Relaxed structures: Cu3Al with Ni on 9 of 18 Cu sites and Bi on 2 of 6 Al sites

The cell and atoms relaxed within their starting symmetry. The learned potential PET-MAD chose the sites of any additives.

The crystal (Al4Bi2Cu9Ni9), relaxed in r2SCAN:
24
Lattice="6.1153 0.0489 -0.1307 2.8707 6.115 0.0334 0.3107 1.3906 8.0306" pbc="T T T"
Cu 5.527 1.466 0.072
Cu 6.537 5.863 0.427
Al 3.935 5.643 0.803
Cu 2.061 3.93 1.066
Ni 5.487 3.724 1.323
Al 3.705 2.013 1.739
Cu 0.993 1.808 2.044
Ni 8.152 6.271 2.257
Ni 5.499 6.161 2.673
Cu 3.753 4.212 3.031
Bi 7.013 4.154 3.418
Ni 5.14 2.3 3.767
Cu 2.738 2.185 4.179
Bi 3.622 6.451 4.556
Cu 6.976 6.388 4.91
Ni 5.195 4.48 5.276
Ni 2.595 4.284 5.69
Cu 6.866 2.701 5.905
Al 4.193 2.461 6.199
Ni 5.244 6.891 6.597
Ni 8.664 6.701 6.851
Al 6.842 5 7.091
Cu 4.196 4.757 7.511
Ni 2.371 3.038 7.879
